Relaxed structures from a DFT study of the reaction O-AlMe2* + O → O-AlMe(CH2)* + OH (hydrogen abstraction by a radical; following O-H* + AlMe3 → O-AlMe2* + CH4; the grafted Al is bonded to one O and one OH of the surface) on hydroxylated α-Al2O3(0001), with 15.3 bridging OH per nm²

They can include metastable forms and reference structures, such as a clean host or a free molecule. Learned potentials proposed many of the starting structures, and made any amorphous part.

A slab (Al50C2H25O84, net moment 1 μB), relaxed in r2SCAN+rVV10 with the first 35 atoms held:
161
Lattice="12.5758 0 0 -6.2879 10.891 0 0 0 25" pbc="T T F"
Al 0.001 0 6
Al 8.085 1.556 6
Al 3.594 3.112 6
Al -0.897 4.668 6
Al 7.187 6.224 6
Al 2.696 7.78 6
Al -1.796 9.335 6
O 11.002 0.59 6.137
O 1.299 1.069 6.137
O 3.871 1.453 6.137
O 6.511 2.146 6.137
O 9.383 2.625 6.137
O -0.621 3.009 6.137
O 2.019 3.702 6.137
O 4.892 4.181 6.137
O 7.464 4.565 6.137
O -2.472 5.258 6.137
O 0.401 5.737 6.137
O 2.972 6.121 6.137
O 5.612 6.814 6.137
O -4.091 7.293 6.137
O -1.519 7.677 6.137
O 1.121 8.369 6.137
O 3.994 8.848 6.137
O 6.565 9.233 6.137
O -3.37 9.925 6.137
O -0.498 10.404 6.137
O 2.074 10.788 6.137
Al 5.39 1.038 7.002
Al 0.899 2.594 7.002
Al 8.984 4.149 7.002
Al 4.492 5.705 7.002
Al 0.001 7.261 7.002
Al -4.49 8.817 7.002
Al 3.594 10.373 7.002
Al 2.695 0.519 7.283
Al 10.78 2.073 7.28
Al 6.29 3.63 7.281
Al 1.798 5.189 7.281
Al -2.695 6.743 7.278
Al 5.39 8.299 7.282
Al 0.9 9.854 7.28
O 4.275 0.068 8.284
O 6.788 0.558 8.277
O 9.598 0.931 8.278
O -0.212 1.621 8.278
O 2.298 2.122 8.289
O 5.108 2.491 8.286
O 7.868 3.175 8.281
O 10.378 3.669 8.271
O 0.62 4.046 8.284
O 3.38 4.728 8.284
O 5.89 5.221 8.281
O 8.697 5.599 8.277
O -1.119 6.29 8.272
O 1.4 6.784 8.277
O 4.208 7.152 8.279
O 6.972 7.845 8.278
O -3.093 8.34 8.276
O -0.285 8.713 8.279
O 2.476 9.399 8.279
O 4.994 9.894 8.275
O -4.773 10.271 8.279
Al -0.908 4.665 9.139
Al 7.189 6.223 9.149
Al 0.002 0 9.151
Al 8.088 1.549 9.152
Al 3.601 3.111 9.157
Al 2.698 7.781 9.162
Al -1.799 9.335 9.154
Al 5.391 1.032 9.614
Al 0.898 2.598 9.617
Al 8.976 4.144 9.611
Al 4.496 5.706 9.61
Al -0.011 7.275 9.6
Al -4.491 8.817 9.612
Al 3.592 10.366 9.613
O -0.636 3.228 10.44
O 0.187 5.641 10.436
O 8.361 0.113 10.463
O 11.19 0.475 10.462
O 1.119 0.971 10.471
O 3.867 1.679 10.468
O 6.699 2.027 10.465
O 9.195 2.514 10.465
O 2.223 3.614 10.5
O 4.699 4.084 10.502
O 7.46 4.784 10.466
O -2.296 5.14 10.462
O 2.971 6.32 10.459
O 5.806 6.7 10.455
O 8.303 7.185 10.463
O -1.525 7.899 10.459
O 1.305 8.237 10.474
O 3.801 8.735 10.455
O 6.568 9.461 10.458
O -3.184 9.812 10.469
O -0.679 10.293 10.469
Al 1.732 5.229 11.32
Al 2.699 0.51 11.394
Al 10.78 2.066 11.385
Al 6.306 3.618 11.383
Al -2.69 6.736 11.388
Al 5.391 8.305 11.374
Al 0.912 9.836 11.39
Al 12.557 0.022 11.726
Al 8.067 1.563 11.726
Al 3.581 3.111 11.739
Al -0.928 4.672 11.71
Al 7.166 6.25 11.718
Al -1.809 9.346 11.726
Al 2.663 7.752 11.76
O 0.642 4.18 12.481
O 4.259 7.334 12.518
O 6.945 0.428 12.613
H 4.833 0.586 12.646
O 9.608 1.094 12.563
O -0.421 1.545 12.62
O 2.457 2.001 12.628
H 0.323 2.17 12.637
O 5.138 2.629 12.552
O 7.665 3.093 12.626
O -2.045 3.549 12.605
O 6.031 5.11 12.611
O 8.702 5.763 12.566
O -1.312 6.193 12.616
O 6.771 7.77 12.617
O -2.936 8.215 12.61
H 7.527 8.38 12.648
O -0.265 8.855 12.562
O 2.273 9.297 12.63
O 5.138 9.786 12.599
O -4.764 10.438 12.568
O -2.213 10.869 12.627
H 8.423 3.701 12.652
H 4.218 5.094 12.712
O 1.681 6.548 12.673
H -0.556 6.803 12.658
H 3.043 9.891 12.653
O 3.355 4.623 12.843
H 7.34 0.139 13.44
H -1.665 3.282 13.447
H 6.417 4.832 13.446
H 4.439 7.51 13.441
H -2.554 7.936 13.445
H 5.491 9.491 13.441
H 9.79 1.324 13.474
H 2.832 1.71 13.463
H 5.34 2.805 13.47
H 0.73 4.325 13.453
H 8.872 6.013 13.474
H -0.082 9.078 13.474
H -4.606 10.676 13.481
Al 2.437 5.731 14.052
H 4.72 6.498 15.119
C 1.172 4.696 15.162
C 3.654 6.682 15.299
H 3.501 7.769 15.269
H 0.248 5.115 15.568
H 1.4 3.747 15.653
H 3.462 6.381 16.332

A slab (Al50C2H25O84, net moment 1 μB), relaxed in r2SCAN+rVV10 with the first 35 atoms held:
161
Lattice="12.5758 0 0 -6.2879 10.891 0 0 0 25" pbc="T T F"
Al 0.001 0 6
Al 8.085 1.556 6
Al 3.594 3.112 6
Al -0.897 4.668 6
Al 7.187 6.224 6
Al 2.696 7.78 6
Al -1.796 9.335 6
O 11.002 0.59 6.137
O 1.299 1.069 6.137
O 3.871 1.453 6.137
O 6.511 2.146 6.137
O 9.383 2.625 6.137
O -0.621 3.009 6.137
O 2.019 3.702 6.137
O 4.892 4.181 6.137
O 7.464 4.565 6.137
O -2.472 5.258 6.137
O 0.401 5.737 6.137
O 2.972 6.121 6.137
O 5.612 6.814 6.137
O -4.091 7.293 6.137
O -1.519 7.677 6.137
O 1.121 8.369 6.137
O 3.994 8.848 6.137
O 6.565 9.233 6.137
O -3.37 9.925 6.137
O -0.498 10.404 6.137
O 2.074 10.788 6.137
Al 5.39 1.038 7.002
Al 0.899 2.594 7.002
Al 8.984 4.149 7.002
Al 4.492 5.705 7.002
Al 0.001 7.261 7.002
Al -4.49 8.817 7.002
Al 3.594 10.373 7.002
Al 2.695 0.519 7.283
Al 10.78 2.072 7.28
Al 6.29 3.63 7.281
Al 1.798 5.189 7.281
Al -2.696 6.743 7.278
Al 5.39 8.299 7.282
Al 0.9 9.854 7.28
O 4.275 0.069 8.284
O 6.788 0.558 8.277
O 9.599 0.931 8.277
O -0.212 1.621 8.278
O 2.298 2.122 8.29
O 5.108 2.491 8.286
O 7.868 3.174 8.281
O 10.378 3.669 8.271
O 0.62 4.046 8.284
O 3.38 4.727 8.284
O 5.89 5.221 8.28
O 8.697 5.599 8.276
O -1.12 6.29 8.271
O 1.399 6.784 8.277
O 4.207 7.152 8.278
O 6.972 7.846 8.277
O -3.092 8.341 8.276
O -0.286 8.713 8.28
O 2.476 9.399 8.279
O 4.994 9.893 8.276
O -4.773 10.271 8.279
Al -0.908 4.666 9.137
Al 7.189 6.224 9.148
Al 0.001 0 9.153
Al 8.089 1.548 9.152
Al 3.601 3.112 9.158
Al 2.698 7.781 9.162
Al -1.799 9.336 9.154
Al 5.391 1.032 9.615
Al 0.898 2.597 9.617
Al 8.975 4.143 9.61
Al 4.496 5.707 9.61
Al -0.011 7.275 9.599
Al -4.492 8.818 9.612
Al 3.593 10.364 9.614
O -0.634 3.229 10.442
O 0.185 5.64 10.435
O 8.362 0.113 10.463
O 11.19 0.475 10.463
O 1.119 0.972 10.473
O 3.867 1.68 10.469
O 6.699 2.027 10.465
O 9.196 2.514 10.464
O 2.22 3.614 10.506
O 4.699 4.084 10.503
O 7.461 4.784 10.465
O -2.297 5.141 10.461
O 2.967 6.318 10.452
O 5.81 6.701 10.451
O 8.305 7.185 10.461
O -1.525 7.899 10.459
O 1.305 8.235 10.475
O 3.801 8.733 10.455
O 6.568 9.461 10.459
O -3.184 9.812 10.469
O -0.679 10.293 10.47
Al 1.732 5.232 11.315
Al 2.699 0.511 11.395
Al 10.78 2.065 11.384
Al 6.306 3.618 11.384
Al -2.691 6.737 11.388
Al 5.392 8.305 11.379
Al 0.914 9.835 11.39
Al 12.557 0.019 11.729
Al 8.067 1.563 11.726
Al 3.582 3.113 11.742
Al -0.933 4.672 11.704
Al 7.167 6.252 11.715
Al -1.808 9.347 11.726
Al 2.665 7.749 11.762
O 0.637 4.186 12.489
O 4.263 7.332 12.499
O 6.946 0.427 12.614
H 4.835 0.587 12.646
O 9.609 1.095 12.563
O -0.421 1.545 12.622
O 2.458 2.003 12.632
H 0.327 2.165 12.636
O 5.139 2.629 12.553
O 7.665 3.093 12.626
O -2.045 3.55 12.604
O 6.03 5.113 12.608
O 8.702 5.764 12.566
O -1.311 6.192 12.616
O 6.775 7.771 12.614
O -2.934 8.215 12.61
H 7.53 8.381 12.645
O -0.265 8.853 12.562
O 2.272 9.294 12.629
O 5.135 9.787 12.596
O -4.762 10.438 12.567
O -2.212 10.87 12.627
H 8.422 3.702 12.653
H 4.223 5.099 12.705
O 1.681 6.541 12.675
H -0.557 6.804 12.654
H 3.047 9.88 12.655
O 3.363 4.627 12.846
H 7.343 0.136 13.439
H -1.672 3.276 13.446
H 0.698 4.361 13.436
H -2.551 7.936 13.445
H 5.461 9.473 13.442
H 9.792 1.317 13.475
H 2.838 1.706 13.462
H 5.341 2.807 13.471
H 6.405 4.847 13.451
H 8.864 6.022 13.473
H 4.428 7.366 13.45
H -0.079 9.075 13.475
H -4.601 10.663 13.483
Al 2.436 5.727 14.057
H 1.27 3.566 15.128
C 3.627 6.779 15.215
C 1.264 4.653 15.273
H 0.213 4.97 15.289
H 3.537 7.855 15.384
H 4.329 6.346 15.931
H 1.635 4.823 16.289

A slab (Al50C2H25O84, net moment 1 μB), relaxed in r2SCAN+rVV10 with the first 35 atoms held:
161
Lattice="12.5758 0 0 -6.2879 10.891 0 0 0 25" pbc="T T F"
Al 0.001 0 6
Al 8.085 1.556 6
Al 3.594 3.112 6
Al -0.897 4.668 6
Al 7.187 6.224 6
Al 2.696 7.78 6
Al -1.796 9.335 6
O 11.002 0.59 6.137
O 1.299 1.069 6.137
O 3.871 1.453 6.137
O 6.511 2.146 6.137
O 9.383 2.625 6.137
O -0.621 3.009 6.137
O 2.019 3.702 6.137
O 4.892 4.181 6.137
O 7.464 4.565 6.137
O -2.472 5.258 6.137
O 0.401 5.737 6.137
O 2.972 6.121 6.137
O 5.612 6.814 6.137
O -4.091 7.293 6.137
O -1.519 7.677 6.137
O 1.121 8.369 6.137
O 3.994 8.848 6.137
O 6.565 9.233 6.137
O -3.37 9.925 6.137
O -0.498 10.404 6.137
O 2.074 10.788 6.137
Al 5.39 1.038 7.002
Al 0.899 2.594 7.002
Al 8.984 4.149 7.002
Al 4.492 5.705 7.002
Al 0.001 7.261 7.002
Al -4.49 8.817 7.002
Al 3.594 10.373 7.002
Al 2.695 0.519 7.283
Al 10.78 2.073 7.28
Al 6.29 3.63 7.281
Al 1.798 5.189 7.281
Al -2.695 6.743 7.278
Al 5.39 8.299 7.282
Al 0.9 9.854 7.28
O 4.275 0.068 8.284
O 6.788 0.558 8.277
O 9.598 0.931 8.277
O -0.212 1.621 8.278
O 2.298 2.122 8.289
O 5.108 2.491 8.286
O 7.868 3.175 8.281
O 10.378 3.669 8.271
O 0.62 4.046 8.284
O 3.38 4.728 8.284
O 5.89 5.221 8.281
O 8.697 5.599 8.277
O -1.12 6.29 8.271
O 1.4 6.784 8.277
O 4.208 7.152 8.279
O 6.972 7.845 8.278
O -3.093 8.34 8.276
O -0.285 8.713 8.279
O 2.476 9.399 8.279
O 4.993 9.893 8.276
O -4.773 10.271 8.279
Al -0.908 4.666 9.139
Al 7.189 6.223 9.149
Al 0.002 0 9.151
Al 8.088 1.549 9.152
Al 3.601 3.111 9.157
Al 2.698 7.781 9.162
Al -1.799 9.335 9.154
Al 5.391 1.032 9.614
Al 0.898 2.598 9.617
Al 8.976 4.144 9.611
Al 4.496 5.706 9.61
Al -0.011 7.275 9.599
Al -4.491 8.817 9.612
Al 3.593 10.366 9.613
O -0.635 3.228 10.44
O 0.186 5.641 10.435
O 8.361 0.113 10.463
O 11.19 0.475 10.462
O 1.119 0.971 10.471
O 3.867 1.679 10.468
O 6.699 2.027 10.465
O 9.196 2.514 10.465
O 2.223 3.614 10.501
O 4.7 4.084 10.503
O 7.461 4.784 10.466
O -2.296 5.14 10.462
O 2.971 6.32 10.459
O 5.806 6.7 10.456
O 8.303 7.185 10.462
O -1.525 7.899 10.459
O 1.305 8.237 10.474
O 3.801 8.735 10.456
O 6.568 9.46 10.458
O -3.184 9.812 10.469
O -0.679 10.294 10.469
Al 1.73 5.229 11.318
Al 2.699 0.51 11.394
Al 10.781 2.066 11.385
Al 6.306 3.617 11.383
Al -2.69 6.736 11.387
Al 5.391 8.305 11.374
Al 0.912 9.836 11.39
Al 12.557 0.022 11.726
Al 8.067 1.563 11.726
Al 3.581 3.111 11.74
Al -0.929 4.671 11.71
Al 7.167 6.25 11.718
Al -1.809 9.346 11.726
Al 2.663 7.751 11.76
O 0.641 4.18 12.481
O 4.259 7.332 12.518
O 6.946 0.428 12.613
H 4.833 0.586 12.646
O 9.609 1.094 12.563
O -0.421 1.545 12.62
O 2.458 2.002 12.628
H 0.323 2.17 12.638
O 5.138 2.629 12.552
O 7.666 3.093 12.626
O -2.044 3.549 12.606
O 6.032 5.11 12.612
O 8.703 5.763 12.566
O -1.312 6.194 12.615
O 6.771 7.77 12.618
O -2.936 8.215 12.609
H 7.527 8.38 12.648
O -0.265 8.854 12.562
O 2.273 9.296 12.63
O 5.138 9.786 12.599
O -4.763 10.437 12.567
O -2.212 10.869 12.627
H 8.425 3.7 12.651
H 4.223 5.094 12.713
O 1.681 6.546 12.673
H -0.556 6.803 12.657
H 3.043 9.89 12.653
O 3.36 4.623 12.846
H 7.34 0.138 13.439
H -1.664 3.282 13.447
H 6.419 4.83 13.446
H 4.438 7.51 13.442
H -2.554 7.935 13.444
H 5.492 9.491 13.441
H 9.791 1.324 13.473
H 2.832 1.71 13.463
H 5.339 2.805 13.471
H 0.73 4.331 13.452
H 8.874 6.013 13.473
H -0.08 9.075 13.474
H -4.603 10.671 13.481
Al 2.438 5.73 14.052
H 4.702 6.512 15.148
C 1.188 4.673 15.159
H 3.486 7.792 15.242
C 3.633 6.706 15.301
H 1.399 3.693 15.591
H 0.296 5.101 15.624
H 3.418 6.429 16.337

A slab (Al50C2H25O84, net moment 1 μB), relaxed in r2SCAN+rVV10 with the first 35 atoms held:
161
Lattice="12.5758 0 0 -6.2879 10.891 0 0 0 25" pbc="T T F"
Al 0.001 0 6
Al 8.085 1.556 6
Al 3.594 3.112 6
Al -0.897 4.668 6
Al 7.187 6.224 6
Al 2.696 7.78 6
Al -1.796 9.335 6
O 11.002 0.59 6.137
O 1.299 1.069 6.137
O 3.871 1.453 6.137
O 6.511 2.146 6.137
O 9.383 2.625 6.137
O -0.621 3.009 6.137
O 2.019 3.702 6.137
O 4.892 4.181 6.137
O 7.464 4.565 6.137
O -2.472 5.258 6.137
O 0.401 5.737 6.137
O 2.972 6.121 6.137
O 5.612 6.814 6.137
O -4.091 7.293 6.137
O -1.519 7.677 6.137
O 1.121 8.369 6.137
O 3.994 8.848 6.137
O 6.565 9.233 6.137
O -3.37 9.925 6.137
O -0.498 10.404 6.137
O 2.074 10.788 6.137
Al 5.39 1.038 7.002
Al 0.899 2.594 7.002
Al 8.984 4.149 7.002
Al 4.492 5.705 7.002
Al 0.001 7.261 7.002
Al -4.49 8.817 7.002
Al 3.594 10.373 7.002
Al 2.695 0.519 7.283
Al 10.78 2.073 7.28
Al 6.29 3.63 7.281
Al 1.798 5.189 7.281
Al -2.696 6.743 7.278
Al 5.39 8.299 7.282
Al 0.9 9.854 7.28
O 4.275 0.068 8.284
O 6.788 0.558 8.277
O 9.599 0.931 8.277
O -0.212 1.622 8.279
O 2.298 2.122 8.289
O 5.108 2.491 8.285
O 7.868 3.174 8.281
O 10.379 3.669 8.272
O 0.62 4.046 8.284
O 3.38 4.728 8.284
O 5.89 5.221 8.281
O 8.697 5.599 8.277
O -1.119 6.29 8.272
O 1.4 6.784 8.277
O 4.208 7.152 8.278
O 6.972 7.845 8.278
O -3.093 8.34 8.276
O -0.285 8.713 8.28
O 2.476 9.399 8.278
O 4.994 9.894 8.275
O -4.773 10.271 8.279
Al -0.907 4.666 9.138
Al 7.189 6.223 9.149
Al 0.001 0 9.152
Al 8.088 1.549 9.152
Al 3.601 3.112 9.156
Al 2.699 7.782 9.162
Al -1.799 9.335 9.154
Al 5.391 1.031 9.614
Al 0.899 2.597 9.617
Al 8.976 4.144 9.611
Al 4.495 5.707 9.61
Al -0.01 7.274 9.6
Al -4.492 8.817 9.612
Al 3.593 10.366 9.614
O -0.633 3.229 10.444
O 0.189 5.641 10.439
O 8.361 0.114 10.462
O 11.19 0.476 10.463
O 1.119 0.971 10.472
O 3.866 1.678 10.467
O 6.698 2.027 10.465
O 9.196 2.515 10.465
O 2.218 3.613 10.505
O 4.698 4.082 10.5
O 7.46 4.784 10.465
O -2.295 5.141 10.462
O 2.969 6.32 10.456
O 5.806 6.701 10.455
O 8.303 7.185 10.462
O -1.525 7.898 10.459
O 1.305 8.236 10.474
O 3.801 8.735 10.453
O 6.568 9.461 10.459
O -3.184 9.811 10.469
O -0.679 10.293 10.469
Al 1.738 5.231 11.323
Al 2.699 0.508 11.394
Al 10.78 2.066 11.385
Al 6.305 3.618 11.382
Al -2.691 6.736 11.388
Al 5.39 8.307 11.38
Al 0.913 9.837 11.39
Al 12.557 0.021 11.728
Al 8.066 1.564 11.726
Al 3.58 3.107 11.737
Al -0.93 4.672 11.704
Al 7.164 6.251 11.718
Al -1.808 9.345 11.726
Al 2.663 7.753 11.76
O 0.639 4.189 12.497
O 4.258 7.339 12.51
O 6.945 0.429 12.613
H 4.835 0.585 12.646
O 9.608 1.096 12.563
O -0.421 1.546 12.622
O 2.457 1.999 12.63
H 0.326 2.167 12.641
O 5.137 2.629 12.552
O 7.663 3.094 12.625
O -2.044 3.551 12.604
O 6.027 5.111 12.608
O 8.701 5.763 12.566
O -1.311 6.192 12.617
O 6.773 7.771 12.617
O -2.935 8.214 12.61
H 7.529 8.38 12.647
O -0.264 8.853 12.562
O 2.271 9.298 12.627
O 5.135 9.79 12.597
O -4.763 10.436 12.567
O -2.212 10.868 12.627
H 8.421 3.703 12.651
H 4.216 5.091 12.699
O 1.691 6.547 12.683
H -0.558 6.806 12.656
H 3.044 9.887 12.654
O 3.352 4.621 12.828
H 7.339 0.138 13.439
H -1.67 3.277 13.445
H 0.685 4.397 13.44
H 6.405 4.834 13.447
H -2.554 7.936 13.446
H 5.467 9.485 13.444
H 9.791 1.317 13.475
H 2.838 1.703 13.46
H 5.335 2.807 13.47
H 8.866 6.017 13.474
H 4.389 7.464 13.457
H -0.077 9.072 13.474
H -4.603 10.665 13.482
Al 2.456 5.723 14.06
H 0.13 5.017 15.169
H 4.876 6.455 15.184
C 3.791 6.587 15.219
H 1.271 3.674 15.27
C 1.193 4.768 15.282
H 3.516 7.158 16.108
H 1.458 5.073 16.299
